Relaxed crystal structures

Au2RuO5 (Pmmm), relaxed in r2SCAN:
{"group": "Pmmm", "cell": {"a": 3.497, "b": 5.239, "c": 6.059}, "sites": [["Au", "2q", 0, 0, 0.2437], ["Ru", "1f", 0.5, 0.5, 0], ["O", "1e", 0, 0.5, 0], ["O", "4v", 0.5, 0.2329, 0.2339]]}

Au2RuO5 (Imma), relaxed in r2SCAN:
{"group": "Imma", "cell": {"a": 6.227, "b": 7.151, "c": 10.38}, "sites": [["Ru", "4a", 0, 0, 0], ["Au", "4b", 0, 0, 0.5], ["Au", "4c", 0.25, 0.25, 0.25], ["O", "16j", 0.2541, 0.0397, 0.1207], ["O", "4e", 0, 0.25, -0.0394]]}

Au2RuO5 (Imma), relaxed in r2SCAN:
{"group": "Imma", "cell": {"a": 10.439, "b": 7.177, "c": 6.114}, "sites": [["Ru", "4a", 0, 0, 0], ["Au", "4b", 0, 0, 0.5], ["Au", "4c", 0.25, 0.25, 0.25], ["O", "16j", 0.1242, 0.0372, 0.255], ["O", "4e", 0, 0.25, -0.0544]]}

Au2RuO5 (C2/m), relaxed in r2SCAN:
{"group": "C2/m", "cell": {"a": 11.655, "b": 5.873, "c": 3.67, "beta": 112.76}, "sites": [["Ru", "2a", 0, 0, 0], ["Au", "4i", 0.2708, 0, 0.5059], ["O", "8j", 0.1483, 0.2249, 0.1564], ["O", "2c", 0, 0, 0.5]]}

Au2RuO5 (Pnnm), relaxed in r2SCAN:
{"group": "Pnnm", "cell": {"a": 10.797, "b": 3.71, "c": 5.423}, "sites": [["Ru", "2a", 0, 0, 0], ["Au", "4g", 0.264, 0.2768, 0], ["O", "8h", 0.1463, 0.0575, 0.2419], ["O", "2c", 0, 0.5, 0]]}

Au2RuO5 (Pbam), relaxed in r2SCAN:
{"group": "Pbam", "cell": {"a": 6.361, "b": 22.223, "c": 3.121}, "sites": [["Ru", "2a", 0, 0, 0], ["Ru", "2d", 0, 0.5, 0.5], ["Au", "4h", 0.2008, 0.1289, 0.5], ["Au", "4g", 0.9051, 0.2385, 0], ["O", "4h", 0.0179, 0.0551, 0.5], ["O", "4g", 0.303, 0.9929, 0], ["O", "4h", 0.4642, 0.0815, 0.5], ["O", "4h", 0.9316, 0.1805, 0.5], ["O", "4h", 0.3892, 0.2037, 0.5]]}

Au2RuO5 (Amm2), relaxed in r2SCAN:
{"group": "Amm2", "cell": {"a": 3.118, "b": 113.444, "c": 6.36}, "sites": [["Ru", "2a", 0, 0, 0.0005], ["Ru", "2b", 0.5, 0, 0.5], ["Ru", "4e", 0.5, 0.0279, -0.0033], ["Ru", "4d", 0, 0.0281, 0.4971], ["Ru", "4d", 0, 0.0559, -0.0101], ["Ru", "4e", 0.5, 0.0565, 0.488], ["Au", "4e", 0.5, 0.0813, 0.1863], ["Au", "4d", 0, 0.1024, 0.8895], ["Au", "4d", 0, 0.1073, 0.3901], ["Au", "4e", 0.5, 0.1282, 0.6885], ["Au", "4e", 0.5, 0.154, 0.7782], ["Au", "4d", 0, 0.1796, 0.5708], ["Au", "4d", 0, 0.1752, 0.0707], ["Au", "4e", 0.5, 0.2008, 0.2775], ["Au", "4e", 0.5, 0.2266, 0.1938], ["Au", "4d", 0, 0.2479, 0.9023], ["O", "2a", 0, 0, 0.3047], ["O", "2a", 0, 0, 0.6954], ["O", "4e", 0.5, 0.0109, 0.0001], ["O", "4e", 0.5, 0.0171, 0.4973], ["O", "4d", 0, 0.0282, 0.1924], ["O", "4d", 0, 0.0278, 0.8021], ["O", "4e", 0.5, 0.039, 0.504], ["O", "4e", 0.5, 0.045, -0.0145], ["O", "4d", 0, 0.0551, 0.2937], ["O", "4d", 0, 0.0568, 0.6855], ["O", "4e", 0.5, 0.0668, 0.0037], ["O", "4e", 0.5, 0.0726, 0.4549], ["O", "4e", 0.5, 0.091, 0.9141], ["O", "4e", 0.5, 0.096, 0.3728], ["O", "4e", 0.5, 0.1137, 0.8772], ["O", "4e", 0.5, 0.1186, 0.4181], ["O", "4e", 0.5, 0.1432, 0.5378], ["O", "4e", 0.5, 0.139, 0.9296], ["O", "4e", 0.5, 0.1683, 0.5851], ["O", "4e", 0.5, 0.1638, 0.0471], ["O", "4e", 0.5, 0.1909, 0.5459], ["O", "4e", 0.5, 0.1864, 0.0835], ["O", "4e", 0.5, 0.2117, 0.0392], ["O", "4e", 0.5, 0.2157, 0.4319], ["O", "4e", 0.5, 0.2365, 0.9261], ["O", "4e", 0.5, 0.2409, 0.3889]]}

Au2RuO5 (P1), relaxed in r2SCAN:
{"group": "P1", "cell": {"a": 5.762, "b": 6.431, "c": 4.968, "alpha": 109.36, "beta": 82.81, "gamma": 72.54}, "sites": [["Ru", "1a", 0, 0, 0.11], ["Au", "1a", 0.5041, 0.0203, -0.0306], ["Au", "1a", 0.0131, 0.5201, 0.4882], ["O", "1a", 0.0006, -0.0463, 0.4187], ["O", "1a", 0.1452, 0.2428, 0.1053], ["O", "1a", 0.8551, 0.7903, 0.8758], ["O", "1a", 0.305, 0.8173, 0.8298], ["O", "1a", 0.7019, 0.2221, 0.1174]]}

Au2RuO5 (Pmma), relaxed in r2SCAN:
{"group": "Pmma", "cell": {"a": 7.13, "b": 3.126, "c": 10.447}, "sites": [["Ru", "2a", 0, 0, 0], ["Au", "2c", 0, 0, 0.5], ["Au", "2f", 0.25, 0.5, 0.247], ["O", "2e", 0.25, 0, 0.9573], ["O", "4j", 0.0445, 0.5, 0.117], ["O", "4j", 0.0395, 0.5, 0.3801]]}

Au2RuO5 (P21/m), relaxed in r2SCAN:
{"group": "P2_1/m", "cell": {"a": 6.212, "b": 6.276, "c": 6.37, "beta": 106.12}, "sites": [["Au", "2a", 0, 0, 0], ["Au", "2d", 0.5, 0, 0.5], ["Ru", "2e", 0.005, 0.25, 0.5021], ["O", "2e", 0.1977, 0.25, 0.0659], ["O", "2e", 0.3321, 0.25, 0.5815], ["O", "2e", 0.6766, 0.25, 0.4311], ["O", "4f", 0.0144, 0.5006, 0.6924]]}

Au2RuO5 (P21/c), relaxed in r2SCAN:
{"group": "P2_1/c", "cell": {"a": 16.155, "b": 4.618, "c": 5.248, "beta": 95.53}, "sites": [["Au", "2a", 0, 0, 0], ["Au", "2b", 0.5, 0, 0], ["Au", "4e", 0.3368, -0.0023, 0.3535], ["Ru", "4e", 0.1684, 0.0006, 0.676], ["O", "4e", 0.0516, 0.3537, 0.1897], ["O", "4e", 0.2009, 0.1729, 0.9947], ["O", "4e", 0.1365, 0.8262, 0.3594], ["O", "4e", 0.286, 0.6474, 0.1632], ["O", "4e", 0.3867, 0.3442, 0.5474]]}

Au2O3 (P-1), no spin, relaxed in r2SCAN:
{"group": "P-1", "cell": {"a": 5.842, "b": 4.252, "c": 5.605, "alpha": 89.26, "beta": 71.44, "gamma": 92.6}, "sites": [["Au", "1a", 0, 0, 0], ["Au", "1g", 0, 0.5, 0.5], ["Au", "1f", 0.5, 0, 0.5], ["Au", "1e", 0.5, 0.5, 0], ["O", "2i", 0.1448, 0.3661, 0.1374], ["O", "2i", 0.1793, 0.1932, 0.6561], ["O", "2i", 0.6226, 0.1632, 0.7629]]}

Au2RuO5 (P21/c), relaxed in r2SCAN:
{"group": "P2_1/c", "cell": {"a": 6.861, "b": 10.734, "c": 6.087, "beta": 121.27}, "sites": [["Au", "2a", 0, 0, 0], ["Au", "2b", 0.5, 0, 0], ["Au", "4e", 0.9674, 0.3326, 0.985], ["Ru", "4e", 0.4704, 0.3476, 0.9855], ["O", "4e", 0.1658, 0.0599, 0.8192], ["O", "4e", 0.1378, 0.3783, 0.7966], ["O", "4e", 0.2063, 0.7062, 0.8316], ["O", "4e", 0.5086, 0.4979, 0.1887], ["O", "4e", 0.4219, 0.2506, 0.2096]]}

Au2RuO5 (Cmmm), relaxed in r2SCAN:
{"group": "Cmmm", "cell": {"a": 7.146, "b": 10.385, "c": 6.23}, "sites": [["Ru", "4e", 0.25, 0.25, 0], ["Au", "4f", 0.25, 0.25, 0.5], ["Au", "4k", 0, 0, 0.2573], ["O", "16r", 0.2102, 0.1293, 0.2539], ["O", "4i", 0, 0.289, 0]]}

Au2RuO5 (Cmmm), relaxed in r2SCAN:
{"group": "Cmmm", "cell": {"a": 7.143, "b": 21.101, "c": 3.117}, "sites": [["Au", "4g", 0.2122, 0, 0], ["Au", "4j", 0, 0.1278, 0.5], ["Ru", "4e", 0.25, 0.25, 0], ["O", "4i", 0, 0.271, 0], ["O", "8q", 0.2061, 0.1919, 0.5], ["O", "8q", 0.214, 0.0616, 0.5]]}

Au2RuO5 (Imma), relaxed in r2SCAN+rVV10:
{"group": "Imma", "cell": {"a": 6.204, "b": 7.131, "c": 10.34}, "sites": [["Ru", "4a", 0, 0, 0], ["Au", "4b", 0, 0, 0.5], ["Au", "4c", 0.25, 0.25, 0.25], ["O", "16j", 0.2541, 0.0387, 0.1213], ["O", "4e", 0, 0.25, -0.0397]]}

Au2RuO5 (P21/c), relaxed in r2SCAN+rVV10:
{"group": "P2_1/c", "cell": {"a": 16.04, "b": 4.61, "c": 5.222, "beta": 96.53}, "sites": [["Au", "2a", 0, 0, 0], ["Au", "2b", 0.5, 0, 0], ["Au", "4e", 0.3376, -0.0027, 0.364], ["Ru", "4e", 0.1688, 0.0007, 0.6812], ["O", "4e", 0.0514, 0.3548, 0.1904], ["O", "4e", 0.2018, 0.1701, 1.0043], ["O", "4e", 0.1365, 0.8289, 0.3604], ["O", "4e", 0.287, 0.646, 0.1731], ["O", "4e", 0.388, 0.3416, 0.5611]]}

PtAu2O5 (Imma), no spin, relaxed in r2SCAN:
{"group": "Imma", "cell": {"a": 6.293, "b": 7.111, "c": 10.485}, "sites": [["Pt", "4a", 0, 0, 0], ["Au", "4b", 0, 0, 0.5], ["Au", "4c", 0.25, 0.25, 0.25], ["O", "16j", 0.2512, 0.0455, 0.1176], ["O", "4e", 0, 0.25, -0.0731]]}

PtAu2O5 (Pbam), no spin, relaxed in r2SCAN:
{"group": "Pbam", "cell": {"a": 6.36, "b": 22.095, "c": 3.141}, "sites": [["Pt", "2a", 0, 0, 0], ["Pt", "2d", 0, 0.5, 0.5], ["Au", "4h", 0.1919, 0.1297, 0.5], ["Au", "4g", 0.8897, 0.2377, 0], ["O", "4h", 0.0045, 0.0571, 0.5], ["O", "4g", 0.3095, 0.9837, 0], ["O", "4h", 0.4572, 0.0872, 0.5], ["O", "4h", 0.9207, 0.1801, 0.5], ["O", "4h", 0.3739, 0.2045, 0.5]]}

Au2RuO5 (Imma), relaxed in r2SCAN:
{"group": "Imma", "cell": {"a": 12.461, "b": 7.152, "c": 10.401}, "sites": [["Ru", "8f", 0.1248, 0, 0], ["Au", "8f", 0.3752, 0, 0], ["Au", "4e", 0, 0.25, 0.2459], ["Au", "4c", 0.25, 0.25, 0.25], ["O", "8h", 0, 0.0426, 0.1171], ["O", "16j", 0.2528, 0.0399, 0.1208], ["O", "8h", 0, 0.5394, 0.6209], ["O", "8i", 0.1269, 0.25, -0.0409]]}
